Relaxed structures from a DFT study of these cases:
- an O vacancy with added NH near the interface of amorphous Al2O3 on amorphous InGaZnO4
- an O vacancy near the interface of amorphous Al2O3 on amorphous InGaZnO4

They can include metastable forms and reference structures, such as a clean host or a free molecule. Learned potentials proposed many of the starting structures, and made any amorphous part.

A periodic cell (Al52Ga20HIn20NO157Zn20), relaxed in HSE06:
271
Lattice="11 0 0 0 11 0 0 0 25.6374" pbc="T T T"
O 7.576 9.462 0.218
O 0.262 9.906 0.228
Ga 8.298 3.751 0.295
In 2.583 3.953 0.474
O 5.694 7.196 0.63
Zn 6.914 0.227 0.65
Zn 3.545 0.547 0.666
In 9.405 9.071 1.044
Ga 5.685 5.312 1.054
O 8.975 5.327 1.067
In 10.948 6.133 1.143
In 3.574 7.519 1.058
O 1.387 7.707 1.111
O 5.842 3.227 1.164
O 3.834 5.397 1.276
O 3.059 2.216 1.625
O 9.078 2.684 1.606
Zn 10.988 2.888 1.61
O 3.336 9.811 1.577
O 0.387 0.959 1.719
Zn 1.458 9.64 1.818
O 0.909 4.479 2.181
O 5.811 0.288 2.319
O 9.653 7.532 2.519
O 8.799 10.565 2.473
Ga 5.808 2.109 2.556
O 6.376 5.574 2.844
Zn 8.436 5.8 2.917
Ga 10.366 0.289 3.072
O 4.285 7.705 3.064
Ga 2.845 2.023 3.421
Zn 8.846 2.86 3.51
O 0.404 9.723 3.485
In 4.264 9.88 3.458
O 1.068 6.722 3.712
O 7.157 2.055 3.813
O 4.6 2.666 3.869
Zn 4.99 4.678 3.959
Ga 1.348 4.878 3.959
Ga 10.743 7.975 3.951
O 2.899 0.35 4.114
In 7.375 10.908 4.122
O 9.296 4.553 4.249
Zn 2.889 7.117 4.276
In 6.011 7.336 4.268
O 1.642 3.008 4.351
O 6.019 9.392 4.402
O 10.11 1.452 4.472
O 3.208 5.177 4.55
O 7.883 6.913 5.003
Zn 1.606 10.186 5.026
O 2.968 8.838 5.126
Ga 5.71 2.406 5.488
O 6.163 4.215 5.508
O 8.74 10.064 5.489
Zn 0.128 2.951 5.652
O 10.62 8.117 5.746
O 6.579 0.879 5.938
O 0.852 4.907 5.88
In 8.237 5.017 5.936
O 5.034 6.855 6.092
In 2.785 4.025 6.352
In 9.77 0.53 6.466
O 4.148 2.315 6.572
In 8.64 8.232 6.569
Zn 0.282 6.544 6.714
O 0.813 10.734 6.721
In 3.864 8.309 6.933
O 9.746 2.587 7.028
Zn 2.748 0.942 7.117
O 1.495 2.517 7.16
Zn 5.617 5.406 7.34
O 4.143 10.41 7.305
O 9.386 6.312 7.353
O 1.736 7.697 7.619
In 6.366 10.822 7.67
O 7.43 4.422 7.757
O 7.057 8.822 7.825
Ga 0.825 9.305 7.912
O 3.986 4.494 7.967
O 8.443 0.422 8.131
In 8.086 2.553 8.48
Ga 4.434 2.731 8.529
O 6.09 1.884 8.653
O 10.14 9.075 8.655
In 0.244 3.02 8.776
Zn 8.53 5.524 8.983
O 4.191 8.348 9.025
O 3.33 1.2 9.135
O 5.914 6.13 9.199
Ga 3.886 10.246 9.201
O 1.975 9.79 9.344
O 10.953 1.135 9.612
O 9.431 3.796 9.6
Zn 2.304 7.634 9.608
In 6.274 8.14 9.665
O 5.697 10.398 9.786
O 1.668 3.923 9.954
In 9.365 10.913 9.954
Zn 1.649 0.499 10.17
O 8.358 7.061 10.208
Ga 10.005 7.922 10.152
O 4.536 3.449 10.341
Ga 4.753 5.306 10.367
O 0.525 6.976 10.411
Zn 6.14 1.243 10.569
O 8.099 1.489 10.589
O 3.251 6.423 10.791
Ga 2.86 3.007 11.08
O 9.77 9.394 11.314
In 9.235 2.864 11.648
In 1.256 5.384 11.576
O 2.175 1.435 11.725
O 5.589 5.98 11.916
Zn 7.6 6.283 11.945
O 3.378 9.367 11.888
O 5.878 8.522 11.971
Ga 4.276 7.438 12.072
O 10.949 3.792 12.171
O 5.301 1.239 12.279
O 2.822 4.233 12.419
O 8.161 4.505 12.398
Zn 4.978 10.348 12.452
O 10.156 1.219 12.854
H 5.755 4.542 13.027
Ga 0.988 1.296 13.115
Ga 9.795 8.931 13.11
O 8.306 7.762 13.188
Ga 2.288 9.103 13.362
O 0.531 8.266 13.465
O 3.24 7.353 13.555
Ga 5.929 2.16 13.714
O 0.724 5.593 13.723
Ga 6.693 8.432 13.76
O 7.77 2.258 13.895
Al 0.069 4.004 13.918
N 5.728 4.059 13.937
Zn 3.725 4.266 14.007
O 1.528 10.763 13.953
Al 7.919 4.078 14.083
O 6.257 10.176 14.091
O 1.101 2.646 14.343
O 9.484 9.959 14.578
Al 0.624 6.984 14.715
In 9.291 1.076 14.811
O 9.566 3.853 14.848
O 7.567 5.557 15.042
O 3.096 9.23 15.142
O 5.737 7.51 15.159
O 5.322 1.479 15.38
Al 3.621 7.499 15.364
Al 5.797 5.476 15.458
O 4.025 5.709 15.459
O 10.157 7.248 15.64
Al 1.945 10.443 15.698
Al 6.196 10.937 15.674
O 3.104 3.442 15.815
O 1.926 6.822 15.854
Al 9.798 8.992 16.043
Al 1.365 2.526 16.134
O 7.826 0.34 16.235
Al 2.41 5.11 16.234
Al 8.579 6.526 16.17
O 2.258 1.027 16.321
O 8.142 8.305 16.348
O 10.546 1.894 16.418
O 0.732 4.27 16.386
O 0.438 9.686 16.397
Al 4.608 2.734 16.473
Al 9.855 3.591 16.702
O 5.763 4.08 16.692
O 5.522 9.733 16.763
Al 6.449 8.145 16.901
O 8.082 2.847 17.229
O 8.989 5.141 17.226
O 6.798 6.354 17.338
O 3.994 7.679 17.322
Al 7.278 4.4 17.571
O 2.716 10.169 17.695
Al 7.897 1.193 17.783
Al 4.198 9.334 17.848
O 4.278 1.941 17.972
O 2.586 5.225 17.97
O 1.542 2.547 18.115
Al 0.963 9.575 18.105
Al 2.62 1.041 18.184
Al 2.763 6.91 18.379
O 10.309 3.486 18.547
O 6.478 0.544 18.64
Al 1.124 4.314 18.588
O 1.383 7.953 18.598
O 10.191 9.087 18.594
Al 10.893 1.794 18.73
O 6.687 8.471 18.694
O 9.326 0.824 18.757
O 0.861 0.195 18.866
O 0.104 5.749 18.899
Al 7.207 6.782 19.139
Al 9.446 5.041 19.218
O 7.454 4.73 19.318
O 8.938 6.834 19.348
Al 10.69 7.431 19.295
Al 5.115 1.496 19.501
O 4.544 9.358 19.634
Al 9.483 10.31 19.658
Al 6.375 9.956 19.776
O 3.341 0.862 19.91
O 3.473 6.766 19.987
O 1.849 4.256 20.343
O 5.956 6.383 20.346
O 0.447 1.9 20.499
O 5.983 2.796 20.464
O 7.988 10.158 20.486
Al 4.861 7.763 20.749
Al 0.966 0.184 20.753
Al 6.162 4.619 20.773
O 5.584 0.344 20.889
O 2.047 9.745 20.862
O 9.762 4.707 20.95
Al 2.945 5.468 21.05
O 0.102 7.466 21.02
Al 3.745 10.435 20.967
O 10.42 10.384 21.105
Al 1.304 3.018 21.477
O 6.209 8.778 21.45
O 4.371 4.563 21.628
Al 6.602 1.66 21.815
Al 0.062 5.771 21.81
Al 1.658 8.162 21.777
O 3.628 8.293 22.005
Al 7.594 9.62 22.121
O 8.261 2.344 22.247
O 1.837 6.287 22.157
O 7.181 4.851 22.299
Al 8.865 4.199 22.392
O 2.684 2.453 22.503
O 0.998 0.441 22.561
O 0.446 3.989 22.639
O 3.865 10.943 22.761
Al 4.145 3.358 22.903
Al 10.597 10.23 22.885
O 7.004 0.106 23.004
O 9.05 9.071 22.988
O 5.605 2.381 23.125
O 9.791 5.931 23.094
Al 2.465 0.854 23.312
O 0.751 8.841 23.277
O 5.034 6.469 23.582
Al 4.151 7.935 23.627
Al 6.574 5.763 23.698
Al 5.357 10.85 23.721
Al 9.283 7.457 23.754
Al 8.693 1.718 23.861
O 9.982 0.526 24.184
O 9.308 3.54 24.195
O 7.584 7.159 24.182
O 5.37 9.144 24.238
Al 0.092 3.932 24.324
O 4.063 3.479 24.669
O 2.833 8.058 24.759
O 2.139 0.536 24.969
Al 5.713 2.648 25.014
Al 1.041 8.391 25.007
O 6.686 4.615 25.091
O 5.196 0.814 25.217
O 7.499 1.96 25.172
O 0.998 5.126 25.218
O 10.262 7.659 25.225
Al 6.558 8.219 25.176
O 0.565 2.567 25.325
Al 0.429 0.74 25.488

A periodic cell (Al52Ga20HIn20NO157Zn20), relaxed in HSE06:
271
Lattice="11 0 0 0 11 0 0 0 25.6374" pbc="T T T"
O 7.575 9.463 0.219
O 0.259 9.907 0.233
Ga 8.3 3.754 0.301
In 2.584 3.954 0.481
O 5.696 7.197 0.635
Zn 6.912 0.224 0.661
Zn 3.54 0.548 0.668
In 9.404 9.074 1.047
Ga 5.686 5.313 1.058
O 8.979 5.329 1.071
In 10.952 6.134 1.14
In 3.576 7.522 1.06
O 1.389 7.71 1.111
O 5.841 3.225 1.169
O 3.834 5.399 1.28
O 3.057 2.214 1.632
O 9.079 2.687 1.612
Zn 10.989 2.888 1.615
O 3.334 9.816 1.586
O 0.384 0.958 1.725
Zn 1.457 9.642 1.823
O 0.914 4.48 2.178
O 5.81 0.291 2.328
O 9.653 7.533 2.515
O 8.797 10.566 2.479
Ga 5.808 2.112 2.565
O 6.378 5.574 2.847
Zn 8.439 5.801 2.921
Ga 10.362 0.291 3.081
O 4.288 7.708 3.065
Ga 2.843 2.026 3.43
Zn 8.849 2.862 3.516
O 0.403 9.724 3.486
In 4.261 9.884 3.467
O 1.068 6.721 3.706
O 7.158 2.062 3.818
O 4.598 2.672 3.875
Ga 10.743 7.974 3.946
Zn 4.99 4.683 3.963
Ga 1.347 4.878 3.961
O 2.899 0.356 4.133
In 7.374 10.916 4.132
O 9.301 4.556 4.254
Zn 2.888 7.116 4.269
In 6.014 7.338 4.269
O 1.632 3.011 4.35
O 6.02 9.395 4.407
O 10.108 1.456 4.482
O 3.207 5.179 4.558
O 7.886 6.915 5.003
Zn 1.599 10.182 5.032
O 2.962 8.835 5.121
Ga 5.704 2.42 5.5
O 6.163 4.227 5.516
O 8.74 10.081 5.501
Zn 0.128 2.959 5.661
O 10.616 8.12 5.738
O 6.572 0.894 5.944
O 0.853 4.92 5.884
In 8.246 5.021 5.944
O 5.034 6.852 6.09
In 2.783 4.049 6.372
In 9.767 0.544 6.487
O 4.143 2.345 6.583
In 8.642 8.241 6.564
Zn 0.276 6.556 6.718
O 0.813 10.743 6.726
In 3.869 8.312 6.924
O 9.739 2.606 7.037
Zn 2.749 0.958 7.092
O 1.494 2.538 7.168
Zn 5.625 5.403 7.338
O 4.144 10.414 7.277
O 9.383 6.322 7.361
O 1.725 7.713 7.618
In 6.369 10.839 7.674
O 7.435 4.427 7.763
O 7.057 8.836 7.809
Ga 0.824 9.328 7.932
O 3.984 4.514 8
O 8.436 0.438 8.149
In 8.081 2.566 8.511
Ga 4.41 2.738 8.562
O 6.076 1.912 8.676
O 10.135 9.086 8.66
In 0.225 3.026 8.782
Zn 8.533 5.526 8.995
O 4.197 8.355 9.013
O 3.326 1.19 9.102
O 5.923 6.137 9.198
Ga 3.884 10.251 9.166
O 1.982 9.791 9.362
O 10.956 1.116 9.561
O 9.426 3.805 9.635
Zn 2.268 7.605 9.581
In 6.287 8.153 9.643
O 5.688 10.41 9.772
O 1.621 3.928 9.989
In 9.366 10.93 9.982
Zn 1.665 0.541 10.137
O 8.334 7.076 10.208
Ga 9.984 7.933 10.153
Ga 4.713 5.332 10.318
O 4.482 3.473 10.374
O 0.481 6.95 10.398
Zn 6.129 1.243 10.58
O 8.086 1.498 10.595
O 3.244 6.455 10.76
Ga 2.823 3.064 11.164
O 9.773 9.395 11.323
In 1.093 5.337 11.591
O 2.17 1.446 11.715
In 9.202 2.839 11.72
O 5.52 5.974 11.924
O 5.902 8.536 11.937
O 3.383 9.326 11.935
Zn 7.585 6.299 11.95
Ga 4.263 7.525 11.986
O 5.258 1.251 12.27
O 10.948 3.671 12.276
O 8.17 4.538 12.406
O 2.714 4.294 12.49
Zn 4.98 10.364 12.471
O 10.122 1.108 12.824
H 5.978 4.479 12.991
Ga 0.954 1.27 13.079
Ga 9.795 8.96 13.127
O 8.308 7.78 13.189
Ga 2.253 9.092 13.366
O 3.364 7.204 13.545
O 0.539 8.26 13.47
Zn 3.995 5.074 13.569
Ga 5.864 2.197 13.706
O 0.526 5.624 13.668
O 7.736 2.239 13.811
Ga 6.692 8.434 13.753
N 5.787 4.098 13.924
O 1.543 10.751 13.935
Al 0.102 3.977 14.062
Al 7.896 4.072 14.085
O 6.239 10.172 14.082
O 1.059 2.531 14.36
O 9.494 9.96 14.614
Al 0.598 6.965 14.717
In 9.284 1.104 14.805
O 9.511 3.721 14.865
O 7.612 5.569 15.05
O 3.083 9.176 15.098
O 5.761 7.526 15.168
O 5.306 1.478 15.361
Al 3.65 7.474 15.379
O 4.093 5.696 15.514
Al 5.862 5.488 15.551
O 10.178 7.254 15.692
Al 1.957 10.427 15.679
Al 6.183 10.947 15.66
O 1.955 6.76 15.771
O 3.078 3.407 15.883
Al 1.425 2.514 16.118
O 0.687 4.26 16.146
Al 9.814 8.997 16.084
O 7.812 0.353 16.218
Al 2.441 5.046 16.179
Al 8.603 6.526 16.19
O 2.274 0.991 16.33
O 8.158 8.301 16.379
O 0.468 9.669 16.39
O 10.567 1.859 16.504
Al 4.586 2.735 16.451
Al 9.865 3.565 16.703
O 5.801 4.037 16.695
O 5.521 9.733 16.756
Al 6.463 8.155 16.891
O 8.993 5.123 17.234
O 8.108 2.82 17.269
O 6.77 6.337 17.317
O 3.978 7.671 17.318
Al 7.297 4.354 17.592
O 2.737 10.144 17.695
Al 7.899 1.163 17.786
O 2.519 5.214 17.932
Al 4.215 9.316 17.86
O 4.305 1.917 17.961
O 1.561 2.567 18.091
Al 0.989 9.569 18.095
Al 2.639 1.038 18.171
Al 2.75 6.884 18.367
O 10.349 3.5 18.535
O 6.487 0.516 18.649
Al 10.898 1.773 18.638
O 1.38 7.94 18.587
O 10.197 9.086 18.57
Al 1.148 4.291 18.68
O 6.669 8.453 18.69
O 0.88 0.192 18.842
O 9.327 0.802 18.756
O 0.123 5.739 18.944
Al 7.199 6.762 19.129
Al 9.456 5.038 19.212
O 7.455 4.732 19.323
O 8.938 6.832 19.314
Al 10.693 7.431 19.289
Al 5.126 1.488 19.494
O 4.545 9.348 19.645
Al 9.486 10.296 19.654
Al 6.378 9.942 19.784
O 3.347 0.863 19.906
O 3.473 6.739 19.973
O 5.956 6.374 20.349
O 1.882 4.231 20.375
O 0.456 1.905 20.454
O 5.988 2.791 20.465
O 7.995 10.128 20.486
Al 0.968 0.194 20.728
Al 4.857 7.754 20.746
Al 6.162 4.614 20.784
O 5.586 0.339 20.892
O 9.751 4.71 20.949
O 2.05 9.75 20.86
O 0.089 7.481 21.019
Al 3.747 10.442 20.962
Al 2.953 5.468 21.072
O 10.431 10.38 21.094
Al 1.296 2.986 21.49
O 6.205 8.769 21.456
O 4.38 4.563 21.648
Al 6.604 1.655 21.819
Al 0.049 5.777 21.801
Al 1.652 8.168 21.776
O 3.618 8.265 22.003
Al 7.594 9.61 22.125
O 1.82 6.285 22.151
O 8.262 2.341 22.253
O 7.183 4.846 22.307
Al 8.869 4.194 22.396
O 0.993 0.465 22.542
O 2.687 2.449 22.517
O 0.426 3.971 22.634
O 3.863 10.932 22.761
Al 4.147 3.351 22.913
Al 10.601 10.238 22.875
O 7.005 0.1 23.004
O 9.056 9.072 22.988
O 5.605 2.37 23.131
O 9.79 5.932 23.094
Al 2.462 0.845 23.31
O 0.759 8.856 23.277
O 5.036 6.467 23.594
Al 4.151 7.932 23.628
Al 6.576 5.761 23.704
Al 5.357 10.848 23.722
Al 9.284 7.458 23.755
Al 8.694 1.717 23.868
O 9.986 0.526 24.183
O 9.306 3.538 24.203
O 7.585 7.161 24.184
O 5.37 9.142 24.237
Al 0.093 3.926 24.325
O 4.067 3.475 24.678
O 2.833 8.061 24.76
O 2.134 0.526 24.967
Al 5.714 2.641 25.022
Al 1.042 8.397 25.008
O 6.69 4.617 25.099
O 5.194 0.809 25.222
O 7.499 1.955 25.179
O 1.001 5.123 25.214
O 10.267 7.661 25.223
Al 6.558 8.219 25.178
O 0.567 2.564 25.33
Al 0.426 0.739 25.493

A periodic cell (Al52Ga20In20O158Zn20), relaxed in r2SCAN:
270
Lattice="11 0 0 0 11 0 0 0 25.6374" pbc="T T T"
O 0.263 9.912 0.218
Ga 8.277 3.718 0.281
O 7.555 9.479 0.26
O 5.552 7.15 0.367
In 2.541 3.939 0.46
Zn 6.91 0.261 0.669
Zn 3.546 0.53 0.657
Ga 5.662 5.31 1
O 8.892 5.324 1.023
O 5.89 3.273 1.14
In 10.902 6.129 1.142
In 3.519 7.502 1.086
O 1.358 7.711 1.102
In 9.409 9.088 1.059
O 3.81 5.371 1.296
O 3.11 2.211 1.607
O 9.095 2.647 1.571
Zn 10.99 2.884 1.636
O 3.329 9.805 1.571
O 0.424 0.961 1.726
Zn 1.452 9.647 1.824
O 0.912 4.481 2.151
O 5.8 0.308 2.329
O 8.798 10.608 2.447
Ga 5.776 2.144 2.533
O 9.638 7.517 2.514
O 6.374 5.624 2.767
Zn 8.416 5.803 2.909
Ga 10.374 0.304 3.072
O 4.324 7.711 3.05
Ga 2.836 2.032 3.402
Zn 8.857 2.881 3.471
O 0.388 9.718 3.478
In 4.276 9.897 3.464
O 1.074 6.741 3.677
O 7.149 2.126 3.765
O 4.581 2.721 3.854
Zn 4.981 4.744 3.898
Ga 1.324 4.896 3.941
Ga 10.723 7.963 3.963
O 2.907 0.376 4.141
In 7.384 10.948 4.095
O 9.381 4.565 4.184
O 1.636 3.026 4.328
Zn 2.893 7.137 4.258
In 6.061 7.353 4.282
O 10.101 1.474 4.462
O 3.207 5.209 4.546
O 6.024 9.42 4.463
O 7.95 6.889 4.984
Zn 1.6 10.18 5.002
O 2.983 8.85 5.113
Ga 5.719 2.473 5.441
O 6.176 4.276 5.458
O 8.719 10.07 5.501
Zn 0.11 2.962 5.613
O 10.664 8.135 5.767
O 6.591 0.95 5.878
O 0.833 4.919 5.861
In 8.347 4.974 5.93
O 5.09 6.845 6.113
In 2.771 4.046 6.332
In 9.795 0.545 6.462
O 4.152 2.362 6.587
In 8.663 8.225 6.588
Zn 0.294 6.538 6.738
O 0.884 10.757 6.727
In 3.877 8.284 6.922
O 9.705 2.663 6.996
Zn 2.7 0.914 7.058
O 1.492 2.535 7.136
Zn 5.727 5.386 7.245
O 4.222 10.381 7.344
O 9.409 6.286 7.382
In 6.389 10.777 7.519
O 1.757 7.662 7.618
O 7.408 4.414 7.747
O 7.039 8.81 7.859
Ga 0.846 9.29 7.88
O 4.025 4.545 8.009
O 8.413 0.427 8.096
In 8.032 2.536 8.473
Ga 4.387 2.592 8.525
O 10.146 9.081 8.616
O 6.035 1.732 8.656
In 0.184 3.052 8.724
Zn 8.509 5.511 9.004
O 4.183 8.268 9.037
O 3.263 1.121 9.081
Ga 3.882 10.196 9.228
O 5.965 6.018 9.36
O 1.971 9.739 9.384
O 10.887 1.154 9.559
O 9.372 3.797 9.639
Zn 2.284 7.615 9.596
In 6.29 8.066 9.687
Ga 4.394 5.197 9.776
O 1.642 3.935 9.92
In 9.317 10.891 9.932
Zn 1.578 0.511 10.087
Ga 10.064 7.976 10.138
O 8.419 7.107 10.19
O 5.514 10.235 10.231
O 4.422 3.395 10.305
O 0.558 6.977 10.41
Zn 6.099 1.179 10.561
O 8.023 1.466 10.591
O 3.313 6.336 10.765
Ga 2.788 3.002 11.144
O 9.913 9.434 11.34
In 1.009 5.285 11.52
O 2.104 1.39 11.698
In 9.13 2.838 11.661
Zn 8.002 6.456 11.994
Ga 4.129 7.449 12.008
O 5.973 7.693 12.037
O 3.4 9.205 11.984
O 5.129 1.25 12.202
O 10.927 3.591 12.204
Zn 4.95 10.357 12.302
O 8.322 4.669 12.395
O 2.56 4.229 12.462
O 10.063 1.135 12.89
Ga 0.915 1.3 13.097
O 8.397 7.92 13.235
Ga 9.865 9.108 13.167
Ga 2.209 9.17 13.393
O 5.11 3.832 13.473
O 0.569 8.27 13.497
Ga 5.82 2.108 13.613
O 3.403 7.008 13.589
O 0.441 5.611 13.662
O 7.616 2.432 13.78
Zn 3.542 4.986 13.822
Ga 6.674 8.318 13.753
Al 0.047 3.946 13.945
O 6.17 10.093 13.927
O 6.118 4.758 13.966
O 1.562 10.806 13.98
Al 7.949 4.235 14.062
O 1.056 2.588 14.383
Al 0.598 6.95 14.725
O 9.573 10.029 14.704
In 9.252 1.185 14.851
O 9.531 3.696 14.87
O 7.748 5.703 15.082
O 3.103 9.145 15.064
O 5.774 7.544 15.229
O 5.26 1.451 15.286
Al 3.66 7.452 15.428
Al 6.131 10.904 15.539
O 4.136 5.686 15.623
Al 5.933 5.635 15.65
Al 2.029 10.435 15.741
O 1.969 6.721 15.755
O 10.251 7.281 15.78
O 3.083 3.45 15.886
O 7.735 0.37 16.133
Al 1.435 2.532 16.151
Al 9.883 9.03 16.167
O 2.328 1.03 16.33
Al 2.462 5.075 16.322
Al 8.691 6.568 16.28
Al 4.603 2.728 16.426
O 0.72 4.271 16.382
O 8.209 8.335 16.425
O 0.552 9.659 16.421
O 10.607 1.861 16.528
O 5.872 4.007 16.6
Al 9.906 3.567 16.739
O 5.526 9.739 16.702
Al 6.512 8.204 16.91
O 8.143 2.76 17.241
O 8.992 5.093 17.249
O 6.751 6.347 17.322
O 3.987 7.686 17.361
Al 7.326 4.277 17.58
O 2.773 10.152 17.65
Al 7.864 1.107 17.756
Al 4.265 9.342 17.884
O 4.333 1.932 17.959
O 1.584 2.556 18.134
O 2.595 5.249 18.056
Al 1.057 9.547 18.133
Al 2.666 1.05 18.196
Al 2.869 6.91 18.53
O 10.225 9.055 18.531
O 6.476 0.479 18.643
Al 10.888 1.747 18.631
O 10.325 3.464 18.576
Al 1.134 4.295 18.644
O 9.32 0.73 18.69
O 1.441 7.918 18.651
O 6.686 8.467 18.687
O 0.897 0.188 18.832
O 0.1 5.729 18.896
Al 7.188 6.779 19.121
Al 9.445 5.015 19.223
O 7.476 4.67 19.301
O 8.928 6.825 19.284
Al 10.707 7.404 19.276
Al 5.127 1.435 19.509
O 4.561 9.442 19.618
Al 9.468 10.245 19.629
Al 6.344 9.9 19.826
O 3.369 0.831 19.927
O 3.548 6.734 20.152
O 5.995 2.773 20.435
O 1.819 4.24 20.389
O 6.021 6.319 20.363
O 0.4 1.882 20.461
O 7.99 10.086 20.478
Al 0.93 0.184 20.719
Al 6.203 4.56 20.741
O 1.964 9.719 20.784
O 5.666 0.339 20.936
O 9.744 4.722 20.958
O 0.071 7.451 21.015
Al 3.688 10.309 20.978
Al 2.926 5.412 21.124
O 10.397 10.362 21.082
Al 4.967 7.5 21.202
Al 1.237 2.978 21.483
O 6.232 8.755 21.502
O 4.373 4.502 21.649
Al 6.64 1.659 21.772
Al 0.041 5.769 21.829
Al 1.622 8.168 21.764
O 3.582 8.482 22.011
Al 7.62 9.626 22.139
O 8.272 2.352 22.22
O 1.823 6.299 22.189
O 7.173 4.826 22.284
Al 8.864 4.191 22.41
O 0.981 0.427 22.531
O 2.632 2.434 22.497
O 0.404 3.976 22.644
O 3.858 10.969 22.75
Al 4.123 3.271 22.876
Al 10.589 10.225 22.873
O 7.11 0.139 23.05
O 5.083 6.725 23.028
O 9.064 9.068 23.005
O 5.579 2.274 23.106
O 9.761 5.928 23.108
Al 2.441 0.836 23.3
O 0.749 8.845 23.271
Al 6.506 5.825 23.593
Al 4.126 8.113 23.636
Al 5.38 10.989 23.683
Al 8.639 1.65 23.828
Al 9.251 7.449 23.766
O 7.527 7.193 24.144
O 9.981 0.524 24.18
O 9.286 3.526 24.196
O 5.377 9.256 24.231
Al 0.061 3.93 24.335
O 4.043 3.488 24.632
O 2.82 8.043 24.755
O 2.132 0.525 24.961
Al 5.702 2.696 25
O 6.549 4.646 24.964
Al 1.02 8.386 25.002
O 5.194 0.86 25.239
O 7.479 1.989 25.158
O 0.963 5.157 25.193
O 10.234 7.661 25.227
Al 6.546 8.289 25.154
O 0.588 2.578 25.333
Al 0.427 0.743 25.491
